Relaxed surfaces of NiCr2O7 (I41/a)

Miller indices refer to the conventional cell with roughly a = 23.9 Å, c = 5.0 Å. A slab's termination, or an adsorbate's site, needn't be the most stable one. Unless it was free, the lattice is the bulk crystal's, which may come from another functional.

A (110) slab (16 Cr, 8 Ni and 56 O atoms, net moment 16 μB), relaxed in r2SCAN+U:
80
Lattice="5.0328 0 0 2.5164 16.7639 0 0 0 34.2824" pbc="T T F"
O 4.497 9.136 7.214
O 5.53 11.499 8.152
Cr 4.958 9.846 8.522
O 6.884 13.695 9.067
O 6.229 9.062 9.189
Cr 5.839 12.541 9.503
O 7.319 16.444 9.466
O 3.746 9.985 9.606
O 3.055 1.601 9.825
Ni 3.276 14.797 9.922
O 4.434 13.187 9.982
Cr 3.532 0.212 10.349
O 4.842 15.881 10.328
Ni 2.179 9.765 10.746
O 6.454 11.598 10.669
O 2.516 14.633 11.744
O 4.111 0.378 12.033
O 5.793 9.054 11.95
O 3.341 10.026 12.341
Cr 7.298 15.782 12.867
Cr 4.684 9.464 13.05
O 3.663 16.229 13.549
O 4.245 8.043 13.987
O 6.26 15.242 13.977
O 5.252 10.547 14.096
O 3.934 13.747 14.97
Ni 4.703 15.66 15.144
O 1.963 8.75 15.393
O 2.816 0.798 15.519
Cr 3.474 8.178 15.557
O 2.515 11.602 15.607
Ni 6.01 10.388 16.021
Cr 3.597 12.68 16.133
O 3.045 15.983 16.269
O 3.463 6.769 16.356
O 4.343 9.256 16.358
O 4.95 11.947 16.629
O 2.112 3.17 16.817
O 5.687 15.054 16.804
Cr 2.854 1.584 16.934
Cr 7.212 15.18 17.348
O 4.379 1.71 17.479
O 2.921 13.593 17.465
O 5.116 4.817 17.653
O 5.722 7.508 17.924
O 1.57 9.995 17.926
O 1.988 0.781 18.013
Cr 1.436 4.084 18.15
Ni 4.056 6.376 18.261
O 2.518 5.162 18.675
Cr 1.559 8.586 18.725
O 7.25 15.966 18.763
O 3.07 8.014 18.889
Ni 0.329 1.104 19.138
O 1.099 3.017 19.312
O 4.813 6.217 20.186
O 3.805 1.522 20.305
O 5.821 8.721 20.295
O 1.37 0.535 20.733
Cr 5.382 7.3 21.233
Cr 2.768 0.982 21.415
O 1.691 6.738 21.941
O 5.954 16.386 22.249
O 4.272 7.71 22.332
O 2.517 2.131 22.539
Ni 2.854 6.999 23.536
O 3.611 5.166 23.613
Cr 6.533 16.552 23.934
O 0.191 0.883 23.954
O 0.599 3.577 24.301
Ni 1.757 1.967 24.36
O 7.011 15.162 24.457
O 1.286 6.778 24.676
O 2.746 0.32 24.816
Cr 4.226 4.222 24.78
O 3.837 7.702 25.093
O 3.181 3.069 25.216
Cr 5.108 6.918 25.76
O 4.536 5.265 26.131
O 5.568 7.628 27.068
